Relaxed structures from a DFT study of the asymmetric 52.2° grain boundary (3 -4 0)/(2 -11 10) (Σ75) in L12 Al3Sc

They can include metastable forms and reference structures, such as a clean host or a free molecule. Learned potentials proposed many of the starting structures, and made any amorphous part.

A form of the boundary (324 Al and 108 Sc atoms), relaxed in r2SCAN:
432
Lattice="12.2598 0 -0.0037 -4.0866 20.433 0.0148 -5.4776 -9.2961 30.3043" pbc="T T T"
Al 6.13 0 0
Al 10.192 0.038 -0.004
Sc 0.014 10.216 0.034
Al 8.168 7.336 0.272
Al 0.018 7.34 0.379
Al 4.091 7.335 0.378
Al -2.049 17.578 0.431
Al 2.036 17.582 0.431
Al 6.11 17.587 0.428
Sc 0.02 4.486 0.799
Sc 4.097 4.474 0.814
Sc 8.17 4.495 0.77
Al 6.115 14.722 0.823
Al -2.04 14.748 0.892
Al 2.041 14.713 0.882
Al -2.025 11.867 1.249
Al 6.129 11.861 1.228
Al -0.005 1.644 1.265
Al 4.082 1.624 1.252
Al 8.15 1.653 1.268
Al 2.054 11.841 1.298
Al 6.125 8.96 1.545
Al -2.003 9.013 1.581
Al 2.067 8.977 1.637
Sc -4.123 19.225 1.629
Sc 4.055 19.22 1.644
Sc 0 19.207 1.686
Al 6.121 6.117 1.976
Al 10.257 6.112 1.979
Al 2.08 6.09 2.06
Al -0.003 16.344 2.125
Al 4.059 16.348 2.058
Al 8.149 16.371 2.085
Al 2.042 3.25 2.487
Al 6.104 3.278 2.474
Al 10.203 3.278 2.452
Sc 4.084 13.474 2.478
Sc 8.184 13.507 2.457
Sc 0.037 13.486 2.579
Al 8.202 10.642 2.817
Al 2.014 0.398 2.933
Al 6.108 0.437 2.934
Al 10.13 0.484 2.913
Al 0.05 10.62 2.939
Al 4.108 10.586 2.851
Sc 8.217 7.764 3.006
Sc 4.099 7.75 3.245
Sc 0.058 7.76 3.214
Al -2.088 17.945 3.271
Al 2.032 17.963 3.342
Al 6.043 18.026 3.295
Al 8.195 4.998 3.613
Al 0.056 4.924 3.674
Al 6.098 15.138 3.67
Al 4.133 4.91 3.772
Al -2.023 15.144 3.821
Al 2.049 15.092 3.752
Al -2.013 12.233 4.073
Al 6.13 12.3 4.077
Sc 4.079 2.025 4.152
Al 2.117 12.138 4.207
Sc -0.03 2.071 4.265
Sc 8.012 2.208 4.301
Al 6.277 9.278 4.336
Al -0.111 -0.76 4.445
Al -2.046 9.41 4.421
Al 8.069 -0.772 4.539
Al 4.096 -0.864 4.597
Al 2.088 9.331 4.671
Al -1.998 6.544 4.823
Al 6.147 6.468 4.864
Sc 4.037 16.654 4.91
Al 2.123 6.525 5.033
Sc -4.289 16.892 4.991
Al -1.983 3.9 5.091
Sc 0.052 16.76 5.052
Al -4.056 14.032 5.209
Al 2.092 3.773 5.277
Al 4.066 13.752 5.385
Al 0.311 13.915 5.609
Al 8.302 7.924 5.668
Sc 4.385 10.703 5.668
Sc 8.102 11.14 5.682
Al 2.046 0.719 5.771
Al 9.962 0.843 5.772
Al 5.985 0.686 5.903
Al 5.682 3.719 5.913
Sc -0.034 11.013 5.892
Al -2.152 18.458 5.91
Al -0.018 8.173 5.966
Al 2.234 18.313 6.326
Al 8.166 4.8 6.356
Al 4.135 7.834 6.355
Al 6.098 15.203 6.497
Al 9.397 -1.782 6.621
Al -1.896 13.007 6.639
Sc 0.046 5.399 6.688
Al -2.218 15.69 6.737
Al 6.496 8.939 7.059
Sc -0.277 -0.456 7.192
Al -2.447 9.542 7.192
Al 2.516 12.014 7.153
Al 7.646 2.235 7.322
Al 1.672 15.635 7.342
Al 3.74 2.077 7.436
Al 1.035 2.667 7.381
Al 5.541 12.632 7.383
Sc 4.014 -0.943 7.557
Sc 3.33 5.114 7.572
Sc -1.948 3.096 7.688
Al 6.091 6.141 7.695
Al -4.203 13.48 7.755
Al 4.158 16.408 7.89
Sc 1.96 9.033 8.094
Al -5.306 17.2 8.069
Sc 8.851 6.991 8.181
Al 1.348 -2.394 8.387
Al 6.807 -0.288 8.379
Al -0.717 7.917 8.377
Al 9.514 0.523 8.524
Al 4.587 10.107 8.475
Sc 0.493 12.957 8.741
Sc 7.403 10.89 8.806
Al -2.136 11.732 8.815
Al 5.506 3.522 8.856
Al 3.352 13.879 8.935
Al 8.187 4.433 9.147
Al -0.308 1.456 9.181
Al 6.127 -2.79 9.335
Sc 6.108 14.716 9.342
Al -3.387 15.58 9.304
Sc -0.629 16.515 9.312
Al -1.376 5.395 9.358
Al 1.396 6.367 9.37
Al 4.019 7.376 9.394
Sc 8.909 -1.929 9.727
Al 6.756 8.294 9.719
Al 4.799 0.949 9.838
Al -0.629 -1.077 9.917
Sc 2.024 0.07 9.883
Al -2.768 9.203 9.917
Al -0.05 10.219 9.888
Al 2.576 11.231 10.037
Sc 7.528 1.891 10.223
Al 5.343 12.152 10.276
Sc 0.695 3.773 10.417
Al -2.084 2.893 10.501
Al 3.396 4.743 10.535
Al -4.147 13.039 10.511
Al -1.398 14.027 10.558
Al 1.335 14.997 10.595
Sc 6.099 5.709 10.685
Al 4.048 15.976 10.784
Al 4.119 -1.596 10.951
Al -3.426 6.622 10.962
Al -5.428 16.876 10.978
Al 1.434 -2.605 11.109
Sc -0.7 7.62 11.14
Al 2.007 8.572 11.119
Al 6.805 -0.684 11.253
Sc 4.694 9.544 11.287
Al -2.69 0.263 11.462
Al -4.833 10.463 11.557
Sc -2.085 11.412 11.639
Al 0.062 1.225 11.742
Al 2.751 2.196 11.67
Al 0.628 12.408 11.713
Al 5.43 3.12 11.791
Sc 3.346 13.381 11.868
Al 8.133 4.078 12.033
Al 6.089 14.299 12.09
Al -1.356 5.014 12.176
Al 1.365 5.974 12.242
Sc -3.419 15.235 12.196
Al 4.034 6.934 12.334
Al -0.681 16.216 12.255
Sc 6.103 -3.244 12.362
Al 8.842 -2.31 12.568
Al 6.76 7.881 12.558
Sc -0.669 -1.388 12.739
Al 2.074 -0.417 12.795
Al -2.757 8.837 12.753
Al -0.023 9.809 12.833
Sc 4.768 0.537 12.883
Al 2.655 10.762 12.923
Al 7.476 1.487 13.077
Al 5.393 11.708 13.119
Sc -2.059 2.443 13.302
Al -4.109 12.648 13.311
Al 0.687 3.41 13.371
Al -1.383 13.612 13.398
Sc 3.404 4.36 13.475
Al 1.314 14.579 13.482
Al 6.106 5.308 13.617
Al 4.049 15.54 13.648
Al -1.37 -3.964 13.818
Sc -3.425 6.253 13.809
Al 1.373 -3.009 13.937
Al 4.079 -2.037 14.018
Al -0.702 7.212 13.963
Sc 2.007 8.166 14.046
Al 6.8 -1.088 14.154
Al 4.723 9.114 14.166
Al -2.725 -0.149 14.336
Sc -4.81 10.06 14.377
Al 0.006 0.806 14.506
Al -2.072 11.016 14.517
Al 2.72 1.768 14.563
Sc 0.639 11.98 14.617
Al 5.441 2.722 14.697
Al 3.357 12.947 14.725
Al -4.103 3.681 14.885
Sc -6.162 13.883 14.896
Al -1.374 4.625 15.057
Al -3.416 14.823 15.053
Sc 3.387 -4.638 15.154
Al 1.343 5.579 15.154
Al 6.102 -3.666 15.255
Al 4.061 6.532 15.251
Sc 8.848 -2.726 15.413
Al 6.79 7.476 15.424
Al -0.671 -1.789 15.584
Al -2.755 8.435 15.612
Sc 2.048 -0.822 15.692
Al -0.034 9.389 15.745
Al 4.759 0.141 15.792
Al 2.68 10.351 15.803
Sc 7.496 1.097 15.932
Al 5.411 11.306 15.973
Al -2.036 2.043 16.143
Al -4.113 12.245 16.155
Sc 0.679 2.991 16.262
Al 3.389 3.945 16.346
Al -1.393 13.194 16.291
Al 1.314 14.166 16.372
Sc 6.111 4.904 16.5
Al 4.057 15.121 16.491
Al -1.362 -4.383 16.661
Al -3.419 5.849 16.692
Al 1.373 -3.422 16.826
Sc -0.717 6.798 16.834
Al 4.07 -2.455 16.911
Al 2 7.747 16.937
Al 6.795 -1.491 16.998
Sc 4.745 8.714 17.007
Al -2.706 -0.551 17.19
Al -4.79 9.67 17.232
Al 0.031 0.396 17.386
Sc -2.082 10.62 17.426
Al 2.71 1.348 17.476
Al 0.612 11.574 17.514
Al 5.444 2.32 17.556
Sc 3.355 12.545 17.57
Al -6.156 13.467 17.741
Al -4.073 3.277 17.751
Sc -3.417 14.401 17.947
Al -1.348 4.223 17.975
Al 3.368 -5.059 18.054
Sc 6.105 -4.078 18.113
Al 1.321 5.183 18.067
Al 4.043 6.143 18.132
Al -3.402 -3.142 18.218
Al -5.446 7.08 18.276
Sc -0.66 -2.224 18.441
Al -2.743 8.037 18.518
Al 2.059 -1.25 18.596
Al -0.065 8.961 18.639
Al 2.625 9.932 18.567
Sc 4.772 -0.255 18.67
Al 7.52 0.694 18.751
Al 5.376 10.895 18.847
Sc -2.007 1.613 19.021
Al -4.118 11.841 19.056
Al 0.68 2.585 19.19
Sc 3.387 3.537 19.169
Al 1.252 13.762 19.2
Al 8.114 -5.719 19.331
Al 6.113 4.535 19.347
Al -1.432 12.753 19.358
Al -1.362 -4.819 19.525
Sc -3.412 5.448 19.624
Al 1.352 -3.84 19.714
Al 4.085 -2.87 19.751
Al 6.833 -1.882 19.798
Al -0.709 6.414 19.774
Al 4.771 8.264 19.807
Sc 1.992 7.384 19.892
Al -2.657 -0.995 20.033
Sc -4.842 9.266 20.086
Al 0.11 -0.074 20.272
Al 2.737 0.938 20.421
Al 5.455 1.955 20.392
Sc 0.662 11.087 20.426
Al 3.315 12.234 20.392
Al -2.112 10.209 20.471
Al -4.07 2.863 20.589
Sc -6.222 13.086 20.582
Al -1.333 3.781 20.914
Al 1.29 4.79 20.939
Sc 3.315 -5.358 20.997
Al 6.074 -4.423 21.005
Sc -3.421 -3.559 20.967
Al 4.062 5.763 20.951
Al -3.441 13.947 20.974
Al 2.995 9.701 21.128
Al -5.5 6.725 21.162
Al -0.665 -2.722 21.374
Al 4.823 -0.575 21.494
Sc -4.716 0.267 21.503
Al -2.819 7.635 21.452
Sc 2.194 -1.8 21.567
Al -1.9 1.05 21.834
Al -6.827 10.634 21.785
Al 3.403 3.241 21.932
Al -4.12 11.445 21.93
Al 1.339 13.551 21.922
Sc -6.164 4.166 22.128
Al 7.992 -6.043 22.24
Sc 0.727 2.124 22.215
Al -1.471 -5.251 22.419
Al 6.89 -2.323 22.554
Al -3.405 5.016 22.614
Sc 4.635 8.061 22.621
Sc -0.643 6.043 22.737
Sc -1.327 12.101 22.752
Al -2.855 -1.475 22.926
Al 1.651 8.49 22.927
Al -1.054 9.08 22.872
Al 1.015 -4.478 22.967
Al -4.959 8.922 22.987
Al 5.134 1.615 23.117
Sc 2.964 11.613 23.117
Al 0.17 -0.857 23.156
Al -3.809 2.219 23.25
Al 4.905 -4.533 23.572
Sc 2.641 5.758 23.62
Al 4.582 -1.849 23.67
Al -6.71 12.939 23.688
Al -3.411 -4.046 23.812
Al 0.453 -7.156 23.982
Al -1.448 3.323 23.954
Al -5.48 6.357 23.953
Al 2.705 2.984 24.343
Al 4.839 -7.301 24.399
Sc 2.721 0.144 24.417
Al -2.995 7.438 24.396
Al -3.299 10.471 24.406
Al -7.276 10.314 24.537
Al 0.641 10.439 24.538
Sc -5.416 0.017 24.627
Sc -1.698 0.454 24.641
Al -5.616 3.233 24.64
Al 2.375 -2.758 24.7
Al -1.38 -2.595 24.923
Al 0.595 7.384 25.032
Al 6.743 -2.875 25.1
Al 4.67 7.257 25.218
Sc 6.976 -5.735 25.317
Sc 2.634 -5.603 25.257
Al 0.563 4.632 25.276
Sc -1.35 -5.497 25.399
Al -3.46 4.689 25.445
Al 4.684 4.613 25.486
Al 0.599 1.826 25.638
Al -1.409 12.021 25.712
Al -5.382 11.929 25.77
Al 4.732 1.747 25.887
Al 2.797 11.917 25.864
Al -3.59 1.88 25.973
Sc -5.326 8.949 26.008
Sc 2.717 9.086 26.043
Al 0.569 -0.981 26.101
Al -3.443 -1.143 26.232
Al 4.7 -1.076 26.235
Sc -1.392 9.132 26.156
Al 4.709 -3.987 26.488
Al -1.446 6.247 26.537
Al -3.412 -3.981 26.639
Al 0.638 -3.935 26.557
Al 2.63 6.234 26.635
Al -5.508 6.159 26.696
Al -3.356 -6.868 27.013
Al 0.655 -6.806 26.967
Al 4.775 -6.788 27.038
Sc -1.412 3.407 27.064
Sc 2.629 3.398 27.094
Sc -5.531 3.393 27.303
Al 2.637 0.537 27.37
Al -7.444 10.673 27.395
Al -3.422 10.72 27.374
Al 0.672 10.76 27.376
Al -5.515 0.515 27.492
Al -1.421 0.571 27.458
Sc 2.65 -2.329 27.73
Sc -1.397 -2.317 27.831
Al -3.417 7.879 27.834
Al 0.645 7.907 27.821
Sc -5.497 -2.35 27.851
Al -7.516 7.879 27.857
Al -5.463 -5.214 28.224
Al 2.689 -5.187 28.184
Al 0.606 5.067 28.249
Al -1.372 -5.19 28.251
Al -7.57 5.045 28.33
Al -3.435 5.041 28.333
Sc 2.687 -8.05 28.623
Sc -1.369 -8.063 28.664
Sc 6.81 -8.068 28.68
Al 4.689 2.145 28.728
Al 0.619 2.181 28.672
Al -3.439 2.197 28.764
Al 0.632 -0.684 29.011
Al -5.463 9.504 29.04
Al 2.692 9.513 29.044
Al -3.442 -0.704 29.081
Al 4.712 -0.71 29.06
Al -1.396 9.533 29.057
Al 0.645 -3.556 29.427
Al 4.727 -3.591 29.416
Al -3.429 -3.565 29.486
Sc -5.483 6.662 29.539
Sc -1.41 6.683 29.495
Sc 2.666 6.671 29.51
Al -3.424 -6.43 29.881
Al 0.651 -6.424 29.878
Al 4.736 -6.421 29.877
Al -1.404 3.822 29.93
Al 2.668 3.817 29.93
Al -5.481 3.822 30.037
Sc -1.391 0.92 30.304
Sc 2.672 0.941 30.275
Al -7.506 11.119 30.313

A form of the boundary (345 Al and 115 Sc atoms), relaxed in r2SCAN:
460
Lattice="12.2598 0 -0.0121 -4.0866 20.433 0.0012 -4.2344 1.3766 32.1914" pbc="T T T"
Sc 0 0 0
Al -2.043 10.216 0
Al 6.13 10.212 0.004
Sc 4.083 20.43 0.023
Al 2.024 7.366 0.433
Al 6.099 7.354 0.444
Al 0.026 17.584 0.363
Al 4.122 17.572 0.406
Al 8.191 17.565 0.379
Al 10.198 7.353 0.467
Sc 0.04 14.723 0.761
Sc 4.126 14.707 0.798
Sc 8.187 14.701 0.777
Al 2.005 4.514 0.867
Al 6.092 4.487 0.861
Al 10.191 4.492 0.867
Al 4.108 11.848 1.201
Al 8.186 11.843 1.209
Al 0.014 11.852 1.173
Al 2.024 1.629 1.254
Al 6.113 1.627 1.259
Al 10.192 1.617 1.275
Al -2.032 19.201 1.6
Sc -0.016 9.002 1.655
Sc 4.078 9.005 1.665
Sc 8.172 8.991 1.669
Al 2.062 19.223 1.652
Al 6.131 19.191 1.653
Al -2.021 16.341 2.006
Al 6.15 16.323 2.041
Al 2.098 16.362 2.008
Al -0.041 6.142 2.132
Al 4.046 6.144 2.099
Al 8.145 6.123 2.086
Al -2.012 13.455 2.352
Al 2.08 13.495 2.4
Al 6.155 13.471 2.45
Sc -0.058 3.251 2.492
Sc 4.044 3.275 2.461
Sc 8.159 3.262 2.521
Al -2.036 10.645 2.849
Al -0.022 0.381 2.865
Al 4.081 0.419 2.886
Al 8.172 0.392 2.935
Al 2.049 10.627 2.875
Al 6.16 10.624 2.888
Sc 0.037 17.982 3.221
Sc 8.174 17.953 3.24
Al 2.011 7.769 3.292
Al 6.097 7.773 3.307
Al 10.192 7.788 3.331
Sc 4.143 17.966 3.324
Al 0.082 15.145 3.611
Al 8.202 15.081 3.623
Al 1.942 4.945 3.747
Al 6.076 4.898 3.729
Al 4.126 15.096 3.72
Al 10.195 4.916 3.764
Sc 0.042 12.295 4
Sc 4.108 12.252 4.041
Al 6.091 2.013 4.139
Al 1.977 2.059 4.096
Sc 8.21 12.271 4.086
Al 10.173 1.996 4.263
Al -2.035 19.606 4.445
Al 0.01 9.506 4.485
Al 4.106 9.453 4.517
Al 2.049 19.626 4.545
Al 8.22 9.461 4.586
Al 6.143 19.552 4.572
Sc 8.154 6.53 4.894
Al 2.107 16.75 4.866
Al -2.041 16.801 4.854
Al -1.89 13.933 5.029
Al 6.201 16.58 4.974
Sc 4.006 6.573 5.057
Sc -0.123 6.7 5.114
Al 2.041 13.907 5.243
Al 3.977 3.731 5.253
Al -0.135 3.649 5.38
Al 8.207 3.6 5.488
Al 6.157 13.813 5.456
Sc 0.031 0.652 5.698
Al -1.903 11.041 5.826
Sc 8.134 0.681 5.859
Sc 3.905 0.978 5.854
Al 2.102 8.429 5.923
Al 6.202 11.022 5.857
Al 1.919 11.157 5.878
Al 6.167 8.29 6.038
Al 0.058 18.539 5.994
Al -4.108 18.184 6.156
Sc -3.792 15.152 6.442
Al 4.449 18.258 6.362
Al 6.085 5.193 6.479
Al -2.444 8.243 6.548
Sc -0.039 15.683 6.458
Al 10.104 5.073 6.65
Al 1.766 5.276 6.585
Sc 4 15.442 6.706
Al 4.076 12.639 6.754
Al 6.158 2.591 6.884
Al -0.064 9.114 7.166
Al 8.211 12.271 7.217
Al -2.067 19.57 7.29
Sc 10.336 2.187 7.434
Al 2.21 17.527 7.449
Sc 4.088 9.878 7.494
Al -1.414 13.201 7.534
Al 1.034 2.745 7.566
Al 1.819 20.147 7.57
Al 7.968 6.646 7.659
Al 1.461 13.857 7.865
Al 6.56 16.429 7.895
Sc 3.734 3.957 7.985
Al 4.955 7.101 8.025
Al -0.64 6.642 8.142
Al -2.708 17.02 8.201
Al 5.636 19.881 8.235
Sc 7.32 9.522 8.43
Sc 2.064 7.499 8.492
Al -2.157 10.494 8.526
Al -0.187 17.863 8.518
Al -4.092 20.745 8.683
Sc 0.607 11.34 8.831
Al 2.72 1.177 8.87
Sc 5.999 13.412 8.875
Al 8.187 3.21 9.045
Al 3.273 12.349 9.125
Al 5.251 1.96 9.192
Al -3.546 14.36 9.169
Al -1.458 4.217 9.253
Al 1.311 4.964 9.408
Sc -0.815 15.217 9.498
Al 1.9 16.062 9.507
Sc 4.547 17.311 9.533
Al -2.761 7.874 9.645
Al 7.388 18.237 9.756
Al 6.862 6.982 9.918
Al 3.827 5.875 9.951
Al -0.053 8.829 9.954
Sc 7.47 0.526 10.12
Al 2.627 9.79 10.131
Sc -2.145 19.093 10.135
Al 0.609 19.949 10.095
Al 5.38 10.79 10.175
Al 8.038 11.742 10.198
Al 10.164 1.552 10.274
Al -1.479 12.637 10.417
Sc 0.609 2.472 10.533
Al 1.248 13.557 10.643
Al 3.988 14.606 10.648
Al 3.345 3.345 10.726
Sc 6.06 4.312 10.764
Al 8.792 5.314 10.84
Al 6.646 15.587 10.787
Al -2.869 16.504 11.043
Sc -0.735 6.291 11.06
Al 1.947 7.243 11.293
Sc 4.697 8.195 11.27
Al -0.117 17.404 11.253
Al 2.625 18.413 11.311
Al 7.407 9.186 11.391
Al 5.356 19.377 11.373
Sc -2.14 10.086 11.501
Al -4.191 20.342 11.604
Al 0.589 11.009 11.709
Al 2.657 0.83 11.766
Al 5.422 1.754 11.926
Sc 3.315 12.009 11.901
Al 6.032 12.959 11.901
Al 8.111 2.738 11.955
Sc -3.524 13.907 12.045
Al -1.447 3.703 12.139
Al 1.296 4.645 12.299
Al -0.802 14.827 12.296
Sc 1.942 15.79 12.374
Al 4.042 5.593 12.543
Al 4.66 16.773 12.475
Al 6.733 6.53 12.591
Al -2.835 7.496 12.63
Sc -4.885 17.735 12.662
Al -0.116 8.456 12.836
Al -2.151 18.659 12.876
Al 2.644 9.399 12.961
Al 5.38 10.369 13.047
Sc 0.59 19.608 12.972
Al 3.335 20.569 13.065
Sc 10.127 1.111 13.198
Al 8.075 11.326 13.169
Al -1.472 12.258 13.328
Al 0.586 2.067 13.393
Sc 3.33 2.99 13.546
Al 1.263 13.211 13.497
Al 6.073 3.942 13.646
Al 4.009 14.184 13.591
Al 6.699 15.124 13.709
Sc 8.776 4.914 13.795
Al -0.777 5.868 13.927
Al -2.84 16.065 13.895
Sc 1.944 6.822 14.103
Al -0.1 17.014 14.054
Al 4.686 7.793 14.19
Al 2.64 17.985 14.156
Sc 7.412 8.737 14.301
Al 5.346 18.944 14.289
Al -2.142 9.684 14.441
Al -4.197 19.903 14.461
Sc 0.587 10.63 14.587
Al -1.457 20.846 14.612
Al 5.377 1.359 14.741
Al 3.322 11.585 14.73
Sc 6.038 12.533 14.838
Al 8.1 2.317 14.858
Al -1.444 3.279 15.01
Al -3.512 13.484 14.971
Sc -0.781 14.425 15.138
Al 1.267 4.23 15.162
Al 1.955 15.392 15.245
Al 4.006 5.186 15.314
Al 6.74 6.148 15.435
Sc 4.675 16.346 15.384
Al -4.874 17.299 15.526
Al -2.806 7.104 15.555
Al -0.101 8.05 15.704
Sc -2.152 18.254 15.691
Al 2.638 9.006 15.833
Al 0.591 19.206 15.808
Sc 3.322 20.159 15.939
Al 5.377 9.961 15.969
Al 8.083 10.903 16.082
Al 6.04 21.119 16.083
Sc 0.585 1.646 16.248
Al -1.47 11.844 16.219
Al 3.316 2.599 16.38
Al 1.269 12.8 16.354
Sc 6.059 3.551 16.496
Al 4.008 13.755 16.484
Al 6.713 14.701 16.632
Al 8.781 4.506 16.662
Sc -0.768 5.459 16.804
Al -2.833 15.657 16.752
Al 1.952 6.413 16.942
Al -0.099 16.62 16.873
Sc 4.688 7.38 17.049
Al 2.64 17.576 17.025
Al 7.419 8.321 17.216
Al 5.351 18.526 17.177
Sc -2.131 9.272 17.349
Al -4.193 19.488 17.329
Al -1.47 20.446 17.447
Al 0.585 10.221 17.457
Al 5.364 0.959 17.575
Sc 3.32 11.176 17.6
Al 8.104 1.902 17.726
Al 6.049 12.122 17.747
Al -1.439 2.861 17.898
Sc -3.505 13.068 17.887
Al 1.267 3.821 18.031
Al -0.779 14.012 17.998
Al 4.007 4.791 18.134
Sc 1.963 14.984 18.085
Al 6.747 5.74 18.292
Al 4.684 15.937 18.261
Sc -4.869 16.891 18.393
Al -2.792 6.681 18.478
Al -2.166 17.863 18.541
Al -0.102 7.621 18.596
Sc 0.577 18.815 18.641
Al 2.644 8.594 18.691
Al 3.321 19.738 18.795
Al 5.379 9.547 18.86
Al -4.169 10.479 19.018
Sc -6.22 20.694 18.99
Al 0.572 1.236 19.122
Al -1.473 11.436 19.14
Sc 3.317 2.197 19.215
Al 1.263 12.406 19.226
Al 6.058 3.146 19.312
Al 4.023 13.349 19.351
Sc 8.792 4.07 19.525
Al 6.742 14.309 19.557
Al -2.826 15.276 19.596
Al -0.135 16.212 19.645
Al -0.753 5.032 19.713
Sc 1.965 6.015 19.813
Al 4.709 6.978 19.892
Al 2.611 17.16 19.889
Al 5.354 18.102 20.049
Sc 7.431 7.898 20.143
Al -4.204 19.067 20.233
Al -2.125 8.846 20.286
Sc 0.592 9.796 20.286
Al -1.515 20.052 20.261
Al 1.25 20.975 20.421
Al 3.318 10.796 20.478
Al 8.098 1.464 20.583
Sc 6.047 11.719 20.687
Al -1.449 2.429 20.815
Al -3.5 12.619 20.796
Al 1.282 3.393 20.877
Al 4.024 4.402 20.935
Sc -0.79 13.611 20.917
Al 1.96 14.563 20.894
Al 6.776 5.301 21.144
Sc 4.642 15.515 21.128
Al -4.885 16.492 21.348
Al -2.739 6.218 21.4
Sc -2.153 17.493 21.424
Al -0.081 7.2 21.539
Al 2.659 8.248 21.544
Al 0.562 18.46 21.461
Sc 3.298 19.333 21.655
Al 5.386 9.168 21.77
Al -6.257 20.253 21.913
Al -4.131 10.063 21.989
Al -1.473 11.015 22.013
Al 3.298 1.856 22.093
Sc 6.052 2.712 22.053
Al 1.28 12.015 22.056
Sc -3.563 21.279 22.068
Al 3.96 12.976 22.233
Al 0.08 15.93 22.236
Al -2.955 14.823 22.269
Al 8.779 3.568 22.419
Al 6.668 13.932 22.542
Sc -0.64 4.494 22.654
Al 2.006 5.743 22.681
Sc 4.722 6.588 22.689
Al 2.596 16.841 22.779
Al 5.365 17.588 22.934
Al 7.453 7.445 23.018
Al -1.344 19.845 22.995
Al 0.634 9.456 23.062
Al -4.28 18.595 23.142
Sc -2.092 8.393 23.312
Al 1.187 20.629 23.318
Sc 3.3 10.465 23.357
Al 7.999 1.061 23.504
Al 4.094 3.942 23.669
Al 6.064 11.312 23.661
Sc 1.843 14.307 23.695
Sc -3.413 12.284 23.758
Al -1.729 1.925 23.952
Al 6.615 4.785 23.987
Al 4.547 15.164 24.045
Al -1.048 14.705 24.163
Sc 0.173 17.848 24.202
Al -2.653 5.376 24.292
Al 2.446 7.948 24.323
Al -4.061 15.16 24.529
Al 2.088 1.658 24.618
Al 2.873 19.06 24.621
Al 1.697 4.278 24.738
Al 5.321 8.604 24.653
Sc -0.181 11.927 24.694
Sc -6.429 19.618 24.754
Al 5.974 2.235 24.897
Al -4.304 9.534 24.97
Al 3.971 12.691 25.021
Al -2.251 19.214 25.304
Al -0.169 9.166 25.434
Sc -0.093 6.363 25.481
Al -6.197 16.732 25.537
Al 6.351 13.562 25.64
Al 2.141 16.529 25.603
Sc 3.946 6.122 25.729
Sc 7.699 6.654 25.745
Al -2.178 16.612 25.709
Al -0.542 3.547 25.826
Al 8.015 3.621 26.032
Al -2.26 13.515 26.15
Al 3.849 3.266 26.193
Al 1.988 10.648 26.31
Al -2.295 10.784 26.33
Al 1.805 13.376 26.265
Sc 0.002 20.827 26.333
Sc -4.227 21.124 26.329
Al 5.81 10.764 26.362
Sc 3.876 21.153 26.49
Al -2.25 7.992 26.732
Al -4.3 18.206 26.7
Al 4.042 18.156 26.807
Al 1.866 7.898 26.944
Al -0.07 18.074 26.935
Sc 4.03 15.105 27.074
Sc -0.099 15.233 27.13
Al -2.294 5.225 27.214
Al 5.797 7.873 27.158
Al 5.948 5.005 27.334
Al 1.8 5.055 27.322
Sc -4.247 15.275 27.293
Al 1.858 2.179 27.643
Al -2.236 2.253 27.616
Al -4.313 12.344 27.601
Al 5.942 2.199 27.742
Al 3.897 12.299 27.703
Al -0.199 12.352 27.671
Al -6.266 19.809 27.924
Al -2.184 19.792 28.048
Sc -4.303 9.534 28.101
Sc -0.201 9.554 28.146
Al 1.93 19.746 28.091
Sc 3.865 9.51 28.187
Al -6.288 16.889 28.423
Al 1.965 16.86 28.44
Al -0.219 6.709 28.467
Al -2.169 16.907 28.459
Al -4.295 6.724 28.565
Al 3.824 6.66 28.577
Sc -0.236 3.839 28.864
Sc -4.267 3.853 28.947
Al -6.285 14.017 28.857
Al -2.19 14.032 28.881
Al 1.896 14.036 28.895
Sc 3.87 3.824 28.966
Al -2.253 11.182 29.299
Al 1.858 11.178 29.312
Al 5.943 11.16 29.338
Al -4.265 21.413 29.253
Al -0.174 21.387 29.301
Al 3.929 21.424 29.322
Al -2.248 8.334 29.738
Sc -4.252 18.543 29.666
Sc -0.137 18.53 29.727
Sc 3.965 18.554 29.695
Al 1.827 8.31 29.787
Al 5.919 8.35 29.835
Al -2.243 5.482 30.147
Al -4.238 15.682 30.102
Al -0.139 15.662 30.088
Al 3.948 15.663 30.056
Al 1.809 5.443 30.18
Al 5.928 5.465 30.182
Al -2.224 2.614 30.534
Al 1.845 2.583 30.535
Sc -4.265 12.814 30.518
Sc -0.171 12.801 30.523
Sc 3.923 12.804 30.533
Al 5.939 2.604 30.588
Al -6.285 20.188 30.912
Al -2.206 20.178 30.928
Al 1.883 20.177 30.933
Al -4.279 9.962 30.979
Al -0.201 9.957 30.987
Al 3.893 9.953 31.015
Al -6.284 17.314 31.32
Al -2.185 17.318 31.327
Al 1.902 17.292 31.321
Sc -4.28 7.104 31.41
Sc -0.219 7.098 31.389
Sc 3.867 7.082 31.427
Al -6.291 14.452 31.72
Al -2.192 14.451 31.743
Al -4.284 4.24 31.809
Al -0.215 4.234 31.782
Al 3.881 4.221 31.824
Al 1.883 14.439 31.755
Sc -0.176 1.375 32.165
Al -2.223 11.593 32.183
